Relaxed surfaces of LiTaO3 (R3c)

Miller indices refer to the conventional cell with roughly a = 5.2 Å, c = 13.8 Å. A slab's termination, or an adsorbate's site, needn't be the most stable one. Unless it was free, the lattice is the bulk crystal's, which may come from another functional.

A (10-10) slab (10 Li, 30 O and 10 Ta atoms), relaxed in r2SCAN with the first 14 atoms held:
50
Lattice="5.136 0 0 0 13.8005 0 0 0 21.2029" pbc="T T F"
O 4.132 6.279 8.005
O 1.004 13.179 8.005
O 1.645 6.279 9.115
O 3.491 13.179 9.115
Li 0 2.337 9.325
Ta 0 5.329 9.325
Li 0 9.237 9.325
Ta 0 12.229 9.325
O 1.927 1.679 9.371
O 3.209 8.579 9.371
O 3.572 3.979 9.488
O 1.564 10.879 9.488
O 0.923 3.979 10.598
O 4.213 10.879 10.598
O 4.759 4.011 5.309
O 0.362 10.907 5.298
Li 4.984 12.669 5.944
Li 0.124 5.781 5.973
O 1.57 1.649 6.268
O 3.575 8.538 6.269
O 1.81 6.359 6.537
O 3.314 13.256 6.535
Ta 0.191 2.894 6.573
Ta 4.943 9.792 6.571
O 4.035 1.965 7.544
O 1.11 8.874 7.537
Ta 2.538 0.648 7.676
Ta 2.594 7.547 7.676
O 0.761 4.054 7.902
O 4.375 10.955 7.899
Li 2.54 4.802 8.027
Li 2.597 11.71 8.012
Li 2.596 0.288 10.488
Li 2.543 7.187 10.493
O 4.346 6.339 10.785
O 0.79 13.242 10.784
O 4.018 1.602 11.026
Ta 2.596 3.136 10.963
O 1.11 8.507 11.012
Ta 2.54 10.037 10.96
Ta 0.203 0.732 12.03
Ta 4.933 7.637 12.025
O 1.678 1.804 12.286
O 3.324 4.084 12.294
O 3.448 8.695 12.283
O 1.813 10.979 12.298
Li 4.843 4.844 12.997
Li 0.332 11.75 13.054
O 0.314 6.608 13.386
O 4.84 13.507 13.401

A (10-10) slab (10 Li, 30 O and 10 Ta atoms), relaxed in r2SCAN with the first 20 atoms held:
50
Lattice="5.136 0 0 0 13.8005 0 0 0 21.2029" pbc="T T F"
O 0.314 6.608 5.315
O 4.84 13.507 5.3
Li 0.332 11.75 5.647
Li 4.843 4.844 5.703
O 1.678 1.804 6.415
O 3.324 4.084 6.406
O 3.448 8.695 6.418
O 1.813 10.979 6.403
Ta 0.203 0.732 6.67
Ta 4.933 7.637 6.676
O 4.018 1.602 7.675
Ta 2.596 3.136 7.738
O 1.11 8.507 7.689
Ta 2.54 10.037 7.741
O 4.346 6.339 7.916
O 0.79 13.242 7.917
O 0.923 3.979 8.103
O 4.213 10.879 8.103
Li 2.596 0.288 8.213
Li 2.543 7.187 8.208
Li 0.001 2.336 9.237
O 3.609 3.953 9.199
Li 5.132 9.24 9.239
O 1.529 10.858 9.2
Ta 5.124 12.167 9.349
O 1.861 1.607 9.377
Ta 0.013 5.266 9.35
O 3.276 8.507 9.375
O 1.586 6.321 9.539
O 3.551 13.222 9.541
O 0.799 3.997 10.753
Li 2.573 4.758 10.772
O 4.131 6.125 10.762
O 4.339 10.897 10.752
Li 2.564 11.66 10.774
O 1.004 13.027 10.763
Ta 2.515 0.578 11.034
Ta 2.62 7.478 11.032
O 3.986 1.93 11.136
O 1.154 8.835 11.137
Ta 0.185 2.829 12.067
O 1.792 6.289 12.136
Ta 4.952 9.729 12.068
O 3.342 13.186 12.137
O 1.526 1.554 12.436
O 3.613 8.451 12.434
Li 0.072 5.73 12.64
Li 5.062 12.629 12.642
O 4.732 3.945 13.318
O 0.402 10.845 13.32

A (10-10) slab with CO added as an adsorbate (1 C, 10 Li, 31 O and 10 Ta atoms), relaxed in r2SCAN with the first 20 atoms held:
52
Lattice="5.136 0 0 0 13.8005 0 0 0 21.2029" pbc="T T F"
O 4.759 4.011 5.311
O 0.362 10.907 5.3
Li 4.984 12.669 5.947
Li 0.124 5.781 5.975
O 1.57 1.649 6.271
O 3.575 8.538 6.271
O 1.81 6.359 6.54
O 3.314 13.256 6.537
Ta 0.191 2.894 6.575
Ta 4.943 9.792 6.573
O 4.035 1.965 7.546
O 1.11 8.874 7.54
Ta 2.538 0.648 7.678
Ta 2.594 7.547 7.679
O 0.761 4.054 7.904
O 4.375 10.955 7.901
Li 2.54 4.802 8.029
O 4.132 6.279 8.007
Li 2.597 11.71 8.014
O 1.004 13.179 8.007
O 1.585 6.362 9.14
O 3.527 13.281 9.136
O 1.873 1.73 9.327
Ta 5.135 5.306 9.338
O 3.267 8.599 9.335
Li 5.072 2.236 9.395
Li 0.034 9.286 9.385
Ta 5.13 12.255 9.371
O 3.617 3.989 9.471
O 1.512 10.922 9.481
Li 2.518 0.313 10.501
Li 2.545 7.23 10.472
O 0.935 4.151 10.708
O 4.197 11.054 10.688
O 4.309 6.334 10.8
O 0.729 13.334 10.796
Ta 2.576 3.127 10.915
Ta 2.54 10.072 10.942
O 3.996 1.595 10.968
O 1.114 8.546 10.961
Ta 4.94 7.67 11.977
Ta 0.121 0.796 12.124
O 1.701 1.782 12.246
O 3.401 3.998 12.247
O 3.472 8.77 12.255
O 1.743 10.964 12.254
Li 5.045 4.865 12.479
Li 0.058 11.655 12.609
O 0.397 6.622 13.282
O 4.772 13.366 13.329
C 4.284 2.156 13.899
O 3.858 2.524 14.87

A (10-10) slab with CO added as an adsorbate (1 C, 10 Li, 31 O and 10 Ta atoms), relaxed in r2SCAN with the first 20 atoms held:
52
Lattice="5.136 0 0 0 13.8005 0 0 0 21.2029" pbc="T T F"
O 0.314 6.608 5.315
O 4.84 13.507 5.3
Li 0.332 11.75 5.647
Li 4.843 4.844 5.703
O 1.678 1.804 6.415
O 3.324 4.084 6.406
O 3.448 8.695 6.418
O 1.813 10.979 6.403
Ta 0.203 0.732 6.67
Ta 4.933 7.637 6.676
O 4.018 1.602 7.675
Ta 2.596 3.136 7.738
O 1.11 8.507 7.689
Ta 2.54 10.037 7.741
O 4.346 6.339 7.916
O 0.79 13.242 7.917
O 0.923 3.979 8.103
O 4.213 10.879 8.103
Li 2.596 0.288 8.213
Li 2.543 7.187 8.208
Li 0.005 2.345 9.235
O 3.608 3.951 9.203
Li 0.002 9.211 9.246
O 1.53 10.853 9.205
Ta 5.126 12.163 9.344
O 1.86 1.605 9.381
Ta 0.005 5.267 9.359
O 3.271 8.509 9.385
O 1.585 6.317 9.545
O 3.553 13.222 9.539
O 4.127 6.145 10.746
O 4.334 10.905 10.748
O 0.793 3.995 10.76
Li 2.566 4.761 10.781
Li 2.563 11.661 10.777
O 1.007 13.019 10.763
Ta 2.52 0.568 11.028
Ta 2.603 7.47 11.029
O 3.984 1.926 11.143
O 1.082 8.77 11.104
Ta 0.192 2.813 12.07
Ta 4.927 9.72 12.051
O 3.344 13.175 12.134
O 1.834 6.253 12.155
O 1.528 1.538 12.434
O 3.53 8.516 12.43
Li 5.073 12.616 12.617
Li 0.146 5.719 12.79
O 0.412 10.818 13.303
O 4.766 3.89 13.365
C 4.167 6.577 14.589
O 3.512 6.764 15.482

A (10-10) slab with CO added as an adsorbate (1 C, 10 Li, 31 O and 10 Ta atoms), relaxed in r2SCAN with the first 20 atoms held:
52
Lattice="5.136 0 0 0 13.8005 0 0 0 21.2029" pbc="T T F"
O 4.759 4.011 5.311
O 0.362 10.907 5.3
Li 4.984 12.669 5.947
Li 0.124 5.781 5.975
O 1.57 1.649 6.271
O 3.575 8.538 6.271
O 1.81 6.359 6.54
O 3.314 13.256 6.537
Ta 0.191 2.894 6.575
Ta 4.943 9.792 6.573
O 4.035 1.965 7.546
O 1.11 8.874 7.54
Ta 2.538 0.648 7.678
Ta 2.594 7.547 7.679
O 0.761 4.054 7.904
O 4.375 10.955 7.901
Li 2.54 4.802 8.029
O 4.132 6.279 8.007
Li 2.597 11.71 8.014
O 1.004 13.179 8.007
O 1.584 6.386 9.143
O 3.553 13.271 9.134
O 1.884 1.696 9.342
O 3.269 8.617 9.335
Ta 0 12.214 9.338
Li 0.008 2.401 9.414
Ta 0.001 5.323 9.363
Li 0.073 9.196 9.394
O 3.618 4.015 9.494
O 1.502 10.879 9.478
Li 2.607 0.335 10.472
Li 2.575 7.235 10.461
O 0.947 4.098 10.612
O 4.187 11.087 10.712
O 4.333 6.375 10.812
O 0.842 13.251 10.781
O 4.041 1.669 10.983
Ta 2.599 3.171 10.963
O 1.159 8.511 11.041
Ta 2.547 10.072 10.957
Ta 0.212 0.76 11.974
Ta 4.954 7.657 12.042
O 1.69 1.847 12.271
O 3.319 4.11 12.302
O 3.52 8.799 12.262
O 1.733 10.964 12.261
Li 0.045 11.709 12.613
Li 4.769 4.873 13.189
O 4.741 13.533 13.289
O 0.277 6.665 13.45
C 1.147 3.773 14.561
O 1.943 3.409 15.266

A (10-10) slab with CO added as an adsorbate (1 C, 10 Li, 31 O and 10 Ta atoms), relaxed in r2SCAN with the first 20 atoms held:
52
Lattice="5.136 0 0 0 13.8005 0 0 0 21.2029" pbc="T T F"
O 4.759 4.011 5.311
O 0.362 10.907 5.3
Li 4.984 12.669 5.947
Li 0.124 5.781 5.975
O 1.57 1.649 6.271
O 3.575 8.538 6.271
O 1.81 6.359 6.54
O 3.314 13.256 6.537
Ta 0.191 2.894 6.575
Ta 4.943 9.792 6.573
O 4.035 1.965 7.546
O 1.11 8.874 7.54
Ta 2.538 0.648 7.678
Ta 2.594 7.547 7.679
O 0.761 4.054 7.904
O 4.375 10.955 7.901
Li 2.54 4.802 8.029
O 4.132 6.279 8.007
Li 2.597 11.71 8.014
O 1.004 13.179 8.007
O 1.584 6.363 9.14
O 3.528 13.281 9.136
O 1.869 1.728 9.324
Ta 5.135 5.306 9.337
O 3.266 8.6 9.336
Li 5.062 2.222 9.389
Li 0.035 9.284 9.387
Ta 5.131 12.253 9.37
O 3.618 3.987 9.473
O 1.513 10.924 9.483
Li 2.516 0.313 10.497
Li 2.544 7.23 10.474
O 0.939 4.157 10.712
O 4.199 11.053 10.689
O 4.307 6.335 10.797
O 0.728 13.333 10.797
Ta 2.577 3.129 10.917
Ta 2.542 10.072 10.943
O 3.99 1.591 10.968
O 1.112 8.548 10.962
Ta 4.939 7.668 11.975
Ta 0.117 0.795 12.123
O 1.692 1.786 12.244
O 3.406 3.993 12.25
O 3.47 8.766 12.255
O 1.747 10.966 12.254
Li 5.049 4.858 12.499
Li 0.06 11.655 12.604
O 0.397 6.619 13.278
O 4.773 13.364 13.33
C 4.246 2.126 13.907
O 3.793 2.463 14.877

A (10-10) slab with H2O added as an adsorbate (2 H, 10 Li, 31 O and 10 Ta atoms), relaxed in r2SCAN with the first 20 atoms held:
53
Lattice="5.136 0 0 0 13.8005 0 0 0 21.2029" pbc="T T F"
O 4.759 4.011 5.311
O 0.362 10.907 5.3
Li 4.984 12.669 5.947
Li 0.124 5.781 5.975
O 1.57 1.649 6.271
O 3.575 8.538 6.271
O 1.81 6.359 6.54
O 3.314 13.256 6.537
Ta 0.191 2.894 6.575
Ta 4.943 9.792 6.573
O 4.035 1.965 7.546
O 1.11 8.874 7.54
Ta 2.538 0.648 7.678
Ta 2.594 7.547 7.679
O 0.761 4.054 7.904
O 4.375 10.955 7.901
Li 2.54 4.802 8.029
O 4.132 6.279 8.007
Li 2.597 11.71 8.014
O 1.004 13.179 8.007
O 1.595 6.435 9.118
O 3.502 13.224 9.125
Li 5.076 9.367 9.324
O 1.957 1.655 9.413
Ta 0.03 5.325 9.38
O 3.243 8.634 9.381
Ta 5.124 12.276 9.351
Li 0.104 2.385 9.509
O 3.668 4.042 9.508
O 1.496 10.842 9.522
Li 2.672 7.098 10.444
Li 2.725 0.29 10.58
O 1.071 4.18 10.559
O 4.195 10.989 10.629
O 4.428 6.459 10.829
O 0.575 13.26 10.829
Ta 2.587 9.987 10.891
Ta 2.697 3.2 11.043
O 4.131 1.707 11.121
O 1.524 8.297 11.386
Ta 0.341 0.831 12.182
Ta 5.102 7.601 12.166
O 1.77 10.912 12.246
O 3.45 4.214 12.296
O 3.966 9.057 12.345
O 1.553 2.236 12.387
Li 5.044 10.797 12.395
H 2.121 12.472 12.564
O 2.25 13.47 12.598
H 3.007 13.714 13.202
Li 4.824 4.8 13.344
O 4.588 0.295 13.613
O 0.222 6.573 13.599

A (10-10) slab with H2O added as an adsorbate (2 H, 10 Li, 31 O and 10 Ta atoms), relaxed in r2SCAN with the first 20 atoms held:
53
Lattice="5.136 0 0 0 13.8005 0 0 0 21.2029" pbc="T T F"
O 0.314 6.608 5.315
O 4.84 13.507 5.3
Li 0.332 11.75 5.647
Li 4.843 4.844 5.703
O 1.678 1.804 6.415
O 3.324 4.084 6.406
O 3.448 8.695 6.418
O 1.813 10.979 6.403
Ta 0.203 0.732 6.67
Ta 4.933 7.637 6.676
O 4.018 1.602 7.675
Ta 2.596 3.136 7.738
O 1.11 8.507 7.689
Ta 2.54 10.037 7.741
O 4.346 6.339 7.916
O 0.79 13.242 7.917
O 0.923 3.979 8.103
O 4.213 10.879 8.103
Li 2.596 0.288 8.213
Li 2.543 7.187 8.208
O 3.615 3.961 9.205
O 1.571 10.877 9.201
Li 5.115 2.243 9.252
Ta 0.009 5.26 9.345
O 3.273 8.51 9.339
Li 5.131 9.261 9.301
O 1.879 1.639 9.376
Ta 0 12.13 9.378
O 3.567 13.218 9.542
O 1.587 6.316 9.562
Li 2.583 4.774 10.687
O 0.803 4.073 10.808
O 4.091 6.144 10.762
O 4.455 10.867 10.784
O 1.02 13.063 10.757
O 1.065 8.802 10.946
Li 2.627 11.608 10.88
Ta 2.552 0.551 11.012
Ta 2.626 7.566 10.961
O 4.076 1.876 11.079
Ta 0.228 2.796 12.053
O 3.353 13.169 12.141
O 1.742 6.478 12.237
Ta 5.072 9.671 12.181
O 3.433 8.698 12.318
O 1.614 1.585 12.426
Li 0.055 5.616 12.51
Li 5.103 12.645 12.538
H 1.256 7.45 13.147
O 0.533 10.973 13.247
O 4.728 3.868 13.32
O 0.725 8.237 13.636
H 1.303 8.652 14.284

A (10-10) slab with H2O added as an adsorbate (2 H, 10 Li, 31 O and 10 Ta atoms), relaxed in r2SCAN with the first 20 atoms held:
53
Lattice="5.136 0 0 0 13.8005 0 0 0 21.2029" pbc="T T F"
O 4.759 4.011 5.311
O 0.362 10.907 5.3
Li 4.984 12.669 5.947
Li 0.124 5.781 5.975
O 1.57 1.649 6.271
O 3.575 8.538 6.271
O 1.81 6.359 6.54
O 3.314 13.256 6.537
Ta 0.191 2.894 6.575
Ta 4.943 9.792 6.573
O 4.035 1.965 7.546
O 1.11 8.874 7.54
Ta 2.538 0.648 7.678
Ta 2.594 7.547 7.679
O 0.761 4.054 7.904
O 4.375 10.955 7.901
Li 2.54 4.802 8.029
O 4.132 6.279 8.007
Li 2.597 11.71 8.014
O 1.004 13.179 8.007
O 1.573 6.354 9.149
O 3.558 13.388 9.153
Li 5.041 1.379 9.32
O 1.85 1.759 9.327
Ta 0.005 5.301 9.337
O 3.235 8.597 9.345
Li 5.133 9.298 9.4
O 3.529 4.055 9.468
O 1.518 10.943 9.518
Ta 0.014 12.272 9.462
Li 2.541 7.224 10.481
Li 2.494 0.225 10.699
Ta 2.492 3.039 10.692
O 0.886 4.106 10.696
O 4.186 11.039 10.681
O 4.298 6.335 10.774
O 0.614 13.413 10.814
O 4.104 1.745 10.928
O 1.1 8.528 11.021
Ta 2.536 10.044 10.97
Ta 4.931 7.602 12.011
O 1.88 1.633 12.066
Ta 0.081 1.144 12.347
O 3.154 4.081 12.271
O 3.466 8.716 12.258
O 1.772 10.984 12.267
Li 0.181 11.907 12.516
Li 5.047 4.621 12.714
H 3.056 3.589 13.094
O 0.335 6.511 13.311
O 4.795 13.519 13.322
O 4.943 2.625 13.628
H 4.851 2.414 14.56

A (10-10) slab (10 Li, 30 O and 10 Ta atoms), relaxed in r2SCAN with the first 20 atoms held:
50
Lattice="5.136 0 0 0 13.8005 0 0 0 21.2029" pbc="T T F"
O 4.759 4.011 5.311
O 0.362 10.907 5.3
Li 4.984 12.669 5.947
Li 0.124 5.781 5.975
O 1.57 1.649 6.271
O 3.575 8.538 6.271
O 1.81 6.359 6.54
O 3.314 13.256 6.537
Ta 0.191 2.894 6.575
Ta 4.943 9.792 6.573
O 4.035 1.965 7.546
O 1.11 8.874 7.54
Ta 2.538 0.648 7.678
Ta 2.594 7.547 7.679
O 0.761 4.054 7.904
O 4.375 10.955 7.901
Li 2.54 4.802 8.029
O 4.132 6.279 8.007
Li 2.597 11.71 8.014
O 1.004 13.179 8.007
O 1.581 6.382 9.133
O 3.555 13.281 9.131
O 1.866 1.711 9.333
O 3.266 8.613 9.336
Ta 0 12.215 9.349
Li 5.067 2.307 9.38
Ta 5.134 5.315 9.351
Li 0.063 9.213 9.385
O 3.63 3.991 9.483
O 1.507 10.895 9.479
Li 2.583 0.33 10.462
Li 2.551 7.231 10.465
O 0.96 4.188 10.703
O 4.178 11.083 10.698
O 4.304 6.368 10.786
O 0.83 13.268 10.786
O 4.002 1.625 10.99
Ta 2.59 3.168 10.966
O 1.131 8.529 10.991
Ta 2.545 10.069 10.961
Ta 0.188 0.756 11.998
Ta 4.946 7.658 11.998
O 1.636 1.888 12.269
O 3.416 4.053 12.267
O 3.497 8.789 12.268
O 1.722 10.958 12.262
Li 5.066 4.81 12.706
Li 0.078 11.711 12.721
O 0.383 6.611 13.313
O 4.753 13.51 13.315
